Relaxed crystal structures

HfN (P63/mmc), relaxed in r2SCAN+rVV10:
{"group": "P6_3/mmc", "cell": {"a": 3.142, "c": 5.598}, "sites": [["Hf", "2a", 0, 0, 0], ["N", "2c", "1/3", "2/3", 0.25]]}

HfN (P63/mmc), relaxed in r2SCAN+rVV10:
{"group": "P6_3/mmc", "cell": {"a": 3.136, "c": 5.414}, "sites": [["N", "2a", 0, 0, 0], ["Hf", "2c", "1/3", "2/3", 0.25]]}

ZrP (Fm-3m), relaxed in r2SCAN+rVV10:
{"group": "Fm-3m", "cell": {"a": 5.279}, "sites": [["Zr", "4a", 0, 0, 0], ["P", "4b", 0.5, 0.5, 0.5]]}

TiH (Fm-3m), relaxed in r2SCAN+rVV10:
{"group": "Fm-3m", "cell": {"a": 4.164}, "sites": [["Ti", "4a", 0, 0, 0], ["H", "4b", 0.5, 0.5, 0.5]]}
